Relaxed structures: ZrSeS on MgAl2Se4

In the stack, the two sheets are strained by up to about 3% to share a cell.

The stack (Al14Mg7S7Se35Zr7), relaxed in r2SCAN+rVV10:
70
Lattice="10.0631 0 0 -5.0316 8.7149 0 0 0 30.0912" pbc="T T F"
Se 0 0 6.963
Se 6.468 1.245 6.964
Se 2.875 2.49 6.964
Se -0.719 3.734 6.965
Se 5.75 4.979 6.964
Se 2.156 6.225 6.965
Se -1.438 7.469 6.965
Al 4.312 0.83 8.046
Al 0.719 2.074 8.046
Al 7.187 3.319 8.047
Al 3.594 4.565 8.046
Al -0.001 5.809 8.048
Al -3.595 7.054 8.045
Al 2.875 8.3 8.046
Se 4.306 0.832 10.325
Se 0.72 2.079 10.324
Se 7.189 3.312 10.326
Se 3.6 4.569 10.325
Se 0.001 5.811 10.328
Se -3.593 7.054 10.323
Se 2.872 8.304 10.324
Mg 0.001 0.002 11.764
Mg 6.455 1.241 11.79
Mg 2.873 2.5 11.782
Mg -0.719 3.737 11.786
Mg 5.763 4.979 11.78
Mg 2.166 6.229 11.779
Mg -1.443 7.472 11.783
Se 2.155 0.417 13.242
Se 8.626 1.658 13.24
Se 5.03 2.908 13.243
Se 1.437 4.155 13.25
Se -2.154 5.396 13.25
Se 4.318 6.643 13.243
Se 0.717 7.879 13.247
Al 2.156 0.41 15.524
Al 8.633 1.663 15.522
Al 5.028 2.906 15.523
Al 1.436 4.152 15.532
Al -2.157 5.395 15.531
Al 4.31 6.643 15.525
Al 0.72 7.879 15.529
Se 0.002 0.001 16.619
Se 6.474 1.248 16.593
Se 2.873 2.482 16.607
Se -0.721 3.739 16.619
Se 5.742 4.981 16.607
Se 2.159 6.223 16.622
Se -1.434 7.468 16.617
S 6.055 0.998 20.135
S -0.407 2.244 20.112
S 3.19 3.498 20.121
S 6.786 4.73 20.122
S 0.308 5.978 20.107
S 3.904 7.219 20.113
S -2.566 8.474 20.116
Zr 0.309 0.17 21.468
Zr 3.899 1.416 21.477
Zr 7.499 2.657 21.477
Zr 1.028 3.907 21.468
Zr 4.626 5.151 21.474
Zr -1.844 6.394 21.472
Zr 1.748 7.634 21.473
Se 8.219 0.58 23.062
Se 1.743 1.831 23.061
Se 5.341 3.077 23.065
Se -1.124 4.318 23.064
Se 2.464 5.565 23.064
Se 6.062 6.812 23.062
Se -0.411 8.051 23.063
